Relaxed structures from a DFT study of the etch step (*Si)3SiF + HF(g) + HF(g) → (*Si)2SiF2 + *SiH + HF(g) (HF breaking the Si-Si back bond, with a second HF as the proton's relay) on Si(111), with one H on each top Si atom

They can include metastable forms and reference structures, such as a clean host or a free molecule. Learned potentials proposed many of the starting structures, and made any amorphous part.

A slab (F3H19Si54), relaxed in r2SCAN+rVV10 with the first 27 atoms held:
76
Lattice="11.531 0 0 -5.7655 9.9861 0 0 0 27.5" pbc="T T F"
H 1.922 1.11 6
H 5.765 1.11 6
H 9.609 1.11 6
H 0 4.438 6
H 3.844 4.438 6
H 7.687 4.438 6
H -1.922 7.767 6
H 1.922 7.767 6
H 5.766 7.767 6
Si 1.922 1.11 7.496
Si 5.765 1.11 7.496
Si 9.609 1.11 7.496
Si 0 4.438 7.496
Si 3.844 4.438 7.496
Si 7.687 4.438 7.496
Si -1.922 7.767 7.496
Si 1.922 7.767 7.496
Si 5.766 7.767 7.496
Si 0 0 8.28
Si 3.844 0 8.28
Si 7.687 0 8.28
Si -1.922 3.329 8.28
Si 1.922 3.329 8.28
Si 5.766 3.329 8.28
Si -3.844 6.657 8.28
Si 0 6.657 8.28
Si 3.844 6.657 8.28
Si 3.844 0 10.629
Si -1.921 3.328 10.629
Si 1.92 3.325 10.627
Si 5.769 3.325 10.627
Si -3.839 6.66 10.628
Si -0.003 6.659 10.628
Si 3.844 6.666 10.63
Si 1.927 9.983 10.632
Si 5.761 9.983 10.632
Si 0 2.216 11.416
Si 3.845 2.221 11.414
Si 7.69 2.216 11.416
Si -1.921 5.545 11.419
Si 1.924 5.546 11.4
Si 5.766 5.546 11.399
Si -3.843 8.878 11.416
Si 0.001 8.878 11.415
Si 3.844 8.877 11.446
Si 1.905 5.556 13.749
Si 5.785 5.556 13.748
Si -0.005 2.214 13.766
Si 3.845 2.202 13.771
Si 7.694 2.214 13.766
Si -1.92 5.548 13.772
Si -3.84 8.875 13.766
Si -0.002 8.875 13.765
Si 3.844 8.877 13.81
Si 1.915 1.106 14.536
Si 5.776 1.106 14.535
Si 0 4.43 14.529
Si 3.846 4.445 14.452
Si 7.691 4.43 14.529
Si -1.92 7.767 14.533
Si 1.912 7.764 14.54
Si 5.777 7.764 14.54
Si 9.611 1.115 14.556
H 1.918 1.105 16.03
H 5.773 1.103 16.029
H 9.611 1.165 16.045
H 0.013 4.439 16.024
H 7.678 4.439 16.023
H 1.857 7.719 16.029
H 5.832 7.718 16.029
H -1.919 7.77 16.027
F 3.847 4.474 16.11
H 3.851 5.641 17.241
F 3.842 8.863 17.352
H 3.846 7.951 17.569
F 3.853 6.314 17.901

A slab (F3H19Si54), relaxed in r2SCAN+rVV10 with the first 27 atoms held:
76
Lattice="11.531 0 0 -5.7655 9.9861 0 0 0 27.5" pbc="T T F"
H 1.922 1.11 6
H 5.765 1.11 6
H 9.609 1.11 6
H 0 4.438 6
H 3.844 4.438 6
H 7.687 4.438 6
H -1.922 7.767 6
H 1.922 7.767 6
H 5.766 7.767 6
Si 1.922 1.11 7.496
Si 5.765 1.11 7.496
Si 9.609 1.11 7.496
Si 0 4.438 7.496
Si 3.844 4.438 7.496
Si 7.687 4.438 7.496
Si -1.922 7.767 7.496
Si 1.922 7.767 7.496
Si 5.766 7.767 7.496
Si 0 0 8.28
Si 3.844 0 8.28
Si 7.687 0 8.28
Si -1.922 3.329 8.28
Si 1.922 3.329 8.28
Si 5.766 3.329 8.28
Si -3.844 6.657 8.28
Si 0 6.657 8.28
Si 3.844 6.657 8.28
Si 0.001 0.006 10.632
Si 7.689 0.001 10.629
Si -1.916 3.327 10.632
Si 1.916 3.326 10.63
Si 5.77 3.329 10.628
Si -3.842 6.657 10.628
Si -0.003 6.661 10.628
Si 3.847 6.663 10.627
Si -1.921 9.984 10.628
Si 0.001 2.22 11.445
Si 3.845 2.221 11.402
Si 7.691 2.22 11.417
Si -1.921 5.547 11.416
Si 1.925 5.549 11.399
Si 5.765 5.547 11.413
Si -3.844 8.876 11.414
Si 0.003 8.879 11.419
Si 3.847 8.88 11.418
Si 1.907 5.561 13.748
Si 0.002 2.221 13.809
Si 3.846 2.2 13.754
Si 7.696 2.218 13.767
Si -1.919 5.551 13.766
Si 5.782 5.556 13.771
Si -3.84 8.874 13.762
Si 0.002 8.878 13.771
Si 3.847 8.885 13.768
Si 1.93 1.098 14.54
Si 5.775 1.112 14.531
Si 3.838 4.438 14.455
Si 7.697 4.434 14.536
Si 0.001 4.45 14.542
Si -1.92 7.768 14.533
Si 1.929 7.774 14.53
Si 5.767 7.776 14.536
Si 9.608 1.108 14.557
H 1.99 1.064 16.028
H 5.764 1.116 16.026
H 9.571 1.087 16.046
H 7.696 4.438 16.03
H 0.015 4.516 16.032
H -1.923 7.768 16.027
H 1.927 7.756 16.025
H 5.773 7.775 16.03
F 3.811 4.432 16.113
H 2.919 3.663 17.244
F 0.035 2.264 17.384
H 0.885 2.598 17.594
F 2.424 3.192 17.892

A slab (F3H19Si54), relaxed in r2SCAN+rVV10 with the first 27 atoms held:
76
Lattice="11.531 0 0 -5.7655 9.9861 0 0 0 27.5" pbc="T T F"
H 1.922 1.11 6
H 5.765 1.11 6
H 9.609 1.11 6
H 0 4.438 6
H 3.844 4.438 6
H 7.687 4.438 6
H -1.922 7.767 6
H 1.922 7.767 6
H 5.766 7.767 6
Si 1.922 1.11 7.496
Si 5.765 1.11 7.496
Si 9.609 1.11 7.496
Si 0 4.438 7.496
Si 3.844 4.438 7.496
Si 7.687 4.438 7.496
Si -1.922 7.767 7.496
Si 1.922 7.767 7.496
Si 5.766 7.767 7.496
Si 0 0 8.28
Si 3.844 0 8.28
Si 7.687 0 8.28
Si -1.922 3.329 8.28
Si 1.922 3.329 8.28
Si 5.766 3.329 8.28
Si -3.844 6.657 8.28
Si 0 6.657 8.28
Si 3.844 6.657 8.28
Si 11.526 0 10.63
Si -1.92 3.33 10.63
Si 1.919 3.332 10.631
Si 5.767 3.33 10.627
Si -3.839 6.66 10.628
Si 0.004 6.656 10.633
Si 3.84 6.663 10.632
Si -1.921 9.985 10.621
Si 1.924 9.985 10.631
Si 0 2.221 11.419
Si 3.842 2.219 11.397
Si 7.688 2.219 11.416
Si -1.92 5.547 11.423
Si 1.928 5.547 11.436
Si 5.765 5.551 11.403
Si -3.843 8.881 11.408
Si 0 8.878 11.411
Si 3.844 8.879 11.433
Si 3.841 2.207 13.745
Si -0.001 2.221 13.771
Si 7.685 2.209 13.766
Si -1.914 5.555 13.779
Si 1.92 5.559 13.801
Si 5.763 5.569 13.755
Si -3.841 8.883 13.754
Si 0.002 8.876 13.758
Si 3.838 8.875 13.792
Si 1.922 1.111 14.529
Si 5.759 1.106 14.526
Si 9.611 1.112 14.542
Si -0.001 4.433 14.548
Si 3.855 4.423 14.5
Si 7.681 4.438 14.499
Si -1.923 7.779 14.53
Si 5.778 7.784 14.537
Si 1.911 7.78 14.561
H 1.937 1.109 16.023
H 5.754 1.111 16.02
H 9.607 1.124 16.036
H -0.012 4.428 16.042
H 7.678 4.423 16.008
H -1.926 7.783 16.025
H 1.854 7.808 16.048
H 5.839 7.794 16.025
F 3.941 4.338 16.116
H 6.4 5.055 17.058
F 3.796 6.89 17.349
H 4.515 6.318 17.521
F 6.032 5.521 17.778

A slab (F3H19Si54), relaxed in r2SCAN+rVV10 with the first 27 atoms held:
76
Lattice="11.531 0 0 -5.7655 9.9861 0 0 0 27.5" pbc="T T F"
H 1.922 1.11 6
H 5.765 1.11 6
H 9.609 1.11 6
H 0 4.438 6
H 3.844 4.438 6
H 7.687 4.438 6
H -1.922 7.767 6
H 1.922 7.767 6
H 5.766 7.767 6
Si 1.922 1.11 7.496
Si 5.765 1.11 7.496
Si 9.609 1.11 7.496
Si 0 4.438 7.496
Si 3.844 4.438 7.496
Si 7.687 4.438 7.496
Si -1.922 7.767 7.496
Si 1.922 7.767 7.496
Si 5.766 7.767 7.496
Si 0 0 8.28
Si 3.844 0 8.28
Si 7.687 0 8.28
Si -1.922 3.329 8.28
Si 1.922 3.329 8.28
Si 5.766 3.329 8.28
Si -3.844 6.657 8.28
Si 0 6.657 8.28
Si 3.844 6.657 8.28
Si 0.001 0.005 10.632
Si 7.688 0 10.629
Si -1.916 3.326 10.632
Si 1.915 3.325 10.63
Si 5.77 3.328 10.627
Si -3.843 6.657 10.629
Si -0.004 6.66 10.628
Si 3.846 6.661 10.627
Si -1.922 9.982 10.628
Si 0 2.218 11.447
Si 3.845 2.22 11.4
Si 7.691 2.219 11.417
Si -1.922 5.546 11.416
Si 1.924 5.548 11.399
Si 5.764 5.546 11.414
Si -3.845 8.875 11.415
Si 0.002 8.877 11.419
Si 3.846 8.878 11.417
Si 3.846 2.199 13.749
Si 1.906 5.559 13.748
Si 0.001 2.218 13.811
Si 7.695 2.216 13.766
Si -1.921 5.55 13.765
Si 5.781 5.555 13.77
Si -3.841 8.873 13.765
Si 0 8.876 13.771
Si 3.846 8.883 13.766
Si 1.931 1.099 14.54
Si 5.774 1.11 14.53
Si -0.001 4.449 14.541
Si 3.838 4.434 14.452
Si 7.696 4.431 14.536
Si -1.921 7.766 14.533
Si 1.928 7.772 14.529
Si 5.765 7.775 14.535
Si 9.605 1.105 14.556
H 1.999 1.07 16.029
H 5.76 1.117 16.024
H 9.562 1.08 16.045
H 7.696 4.436 16.03
H 0.01 4.52 16.03
H -1.924 7.764 16.027
H 1.927 7.757 16.024
H 5.769 7.772 16.029
F 3.814 4.422 16.11
H 2.833 3.789 17.249
F 0.018 2.232 17.351
H 0.822 2.66 17.575
F 2.274 3.42 17.911

A slab (F2H18Si54), relaxed in r2SCAN+rVV10 with the first 27 atoms held:
74
Lattice="11.531 0 0 -5.7655 9.9861 0 0 0 27.5" pbc="T T F"
H 1.922 1.11 6
H 5.766 1.11 6
H 9.609 1.11 6
H 0 4.438 6
H 3.844 4.438 6
H 7.687 4.438 6
H -1.922 7.767 6
H 1.922 7.767 6
H 5.766 7.767 6
Si 1.922 1.11 7.496
Si 5.766 1.11 7.496
Si 9.609 1.11 7.496
Si 0 4.438 7.496
Si 3.844 4.438 7.496
Si 7.687 4.438 7.496
Si -1.922 7.767 7.496
Si 1.922 7.767 7.496
Si 5.766 7.767 7.496
Si 0 0 8.28
Si 3.844 0 8.28
Si 7.687 0 8.28
Si -1.922 3.329 8.28
Si 1.922 3.329 8.28
Si 5.766 3.329 8.28
Si -3.844 6.658 8.28
Si 0 6.658 8.28
Si 3.844 6.658 8.28
Si -0.005 0.011 10.629
Si 7.693 0.011 10.629
Si -1.922 3.342 10.63
Si 1.926 3.329 10.63
Si 5.76 3.327 10.63
Si 0.025 6.64 10.646
Si 7.662 6.639 10.646
Si 3.844 6.667 10.645
Si -1.923 9.922 10.584
Si 3.844 2.144 11.294
Si 0 2.233 11.416
Si 7.689 2.233 11.417
Si -1.921 5.561 11.422
Si -3.854 8.871 11.396
Si 0.01 8.873 11.396
Si 3.844 8.89 11.432
Si 1.955 5.537 11.482
Si 5.732 5.535 11.483
Si 3.847 2.139 13.6
H 3.851 3.634 13.706
Si -3.82 8.957 13.735
Si -0.021 8.954 13.734
Si -0.005 2.273 13.768
Si 7.694 2.272 13.768
Si -1.921 5.598 13.774
Si 3.844 8.919 13.786
Si 1.899 5.63 13.862
Si 5.792 5.633 13.863
Si 1.929 1.182 14.508
Si 5.763 1.177 14.508
Si 9.611 1.156 14.535
Si -1.921 7.829 14.518
Si 1.873 7.877 14.542
Si 5.818 7.88 14.543
Si -0.017 4.482 14.567
Si 7.708 4.481 14.567
Si 3.846 5.092 15.085
H 2 1.176 15.999
H 5.691 1.173 15.998
H 9.611 1.158 16.03
F 3.846 3.79 16.029
H -1.92 7.84 16.012
H 1.815 7.935 16.03
H 5.874 7.936 16.032
H -0.057 4.447 16.06
H 7.749 4.447 16.06
F 3.843 6.208 16.254

A slab (F2H18Si54), relaxed in r2SCAN+rVV10 with the first 27 atoms held:
74
Lattice="11.531 0 0 -5.7655 9.9861 0 0 0 27.5" pbc="T T F"
H 1.922 1.11 6
H 5.765 1.11 6
H 9.609 1.11 6
H 0 4.438 6
H 3.844 4.438 6
H 7.687 4.438 6
H -1.922 7.767 6
H 1.922 7.767 6
H 5.766 7.767 6
Si 1.922 1.11 7.496
Si 5.765 1.11 7.496
Si 9.609 1.11 7.496
Si 0 4.438 7.496
Si 3.844 4.438 7.496
Si 7.687 4.438 7.496
Si -1.922 7.767 7.496
Si 1.922 7.767 7.496
Si 5.766 7.767 7.496
Si 0 0 8.28
Si 3.844 0 8.28
Si 7.687 0 8.28
Si -1.922 3.329 8.28
Si 1.922 3.329 8.28
Si 5.766 3.329 8.28
Si -3.844 6.657 8.28
Si 0 6.657 8.28
Si 3.844 6.657 8.28
Si 3.841 0.029 10.646
Si -1.915 3.319 10.629
Si 1.925 3.332 10.63
Si 5.774 3.324 10.645
Si 7.661 6.645 10.646
Si -0.053 6.688 10.585
Si 3.843 6.653 10.63
Si -5.754 9.98 10.63
Si 1.934 9.985 10.629
Si 1.86 5.583 11.296
Si 0.012 2.211 11.417
Si 7.699 2.212 11.432
Si -1.929 5.541 11.396
Si -3.832 8.87 11.423
Si 0.002 8.886 11.396
Si 3.856 8.87 11.417
Si 3.852 2.252 11.482
Si 5.741 5.525 11.482
Si 1.851 5.589 13.603
H 3.146 4.841 13.717
Si -1.844 5.527 13.735
Si 0.056 8.819 13.735
Si 0.044 2.188 13.769
Si 7.724 2.198 13.786
Si -3.8 8.851 13.775
Si 3.893 8.854 13.769
Si 3.904 2.156 13.861
Si 5.851 5.527 13.861
Si 5.837 1.01 14.543
Si 9.65 1.086 14.536
Si 0.062 4.408 14.509
Si 7.809 4.426 14.543
Si -1.868 7.736 14.517
Si 1.979 7.728 14.509
Si 1.951 1.072 14.567
Si 5.812 7.76 14.567
Si 4.408 4.112 15.081
H 5.858 0.931 16.031
H 9.653 1.084 16.031
H 7.888 4.446 16.031
H 0.094 4.472 15.999
F 3.285 4.761 16.033
H -1.858 7.73 16.012
H 1.94 7.668 16
H 1.903 1.054 16.061
H 5.804 7.81 16.061
F 5.378 3.552 16.246
